Crystal record: Hf4Ga2CN (P-3m1)

This crystal was built from Ti4Ga2CN (P-3m1; itself a constructed crystal) by replacing Ti by Hf.

r2SCAN: meta-GGA DFT (our DFT code), gave the structure
PBEsol: plane-wave DFT (our DFT code), relaxed for itself

Computing times, on virtual CPUs of a shared AMD EPYC server
Method | k-points | One run
r2SCAN (our DFT code) | 15×15×3 | 90 s on 1 CPU
PBEsol (our DFT code) | 15×15×3 | 40 s on 1 CPU
SCAN+rVV10 (VASP) | 15×15×3 | not given
LAK (VASP) | 15×15×3 | not given
HSE06 (our DFT code) | 12×12×3 | 49 s on 8 CPUs
HSE12s (our DFT code) | 12×12×3 | 46 s on 8 CPUs
One run is the wall time to compute the 8-atom cell from scratch, at fixed geometry with those k-points, plus any analysis of its bands, orbitals and charges, which differs between methods.

The formation energy's elemental references include diamond-cubic C. The resistivity is only the part that phonons cause in a perfect, ordered crystal, by the Boltzmann equation with harmonic phonons and no thermal expansion. In tests, half of 74 compounds measured 1.1 to 2 times r2SCAN's value, or 1.2 to 2.1 times PBEsol's, in part from their defects. A quarter measured more, carbides often several times as much, and a few about a third less than was computed. Spin-orbit coupling is left out, and can matter with Hf: in tests with Ta, W, Re, Ir and Pt, leaving it out put the resistivity 4 to 36% low. The mean over directions is the inverse of the mean conductivity, and is near a polycrystal's value.

data_Hf4Ga2CN
_symmetry_space_group_name_H-M 'P-3m1'
_symmetry_Int_Tables_number 164
_cell_length_a 3.251
_cell_length_b 3.251
_cell_length_c 13.803
_cell_angle_alpha 90
_cell_angle_beta 90
_cell_angle_gamma 120
loop_
_atom_site_label
_atom_site_fract_x
_atom_site_fract_y
_atom_site_fract_z
C1 0 0 0
N1 0 0 0.5
Hf1 0.3333 0.6667 0.0908
Hf2 0.3333 0.6667 0.4104
Ga1 0.6667 0.3333 0.2519

Property | r2SCAN | PBEsol
Formation energy (eV/atom) | −1.045 | −1.021
Volume per atom (Å³) | 15.79 | 15.52
Resistivity from phonons at 300 K (mean over directions), in μΩ cm | 30.0 | 27.3
Bulk modulus (GPa) | n/a | 158

It has no band gap in r2SCAN, and the states at the Fermi level are mainly Hf d. It has none in HSE06 or HSE12s either.

At 0 K, r2SCAN finds no imaginary vibration in a supercell of 400 atoms.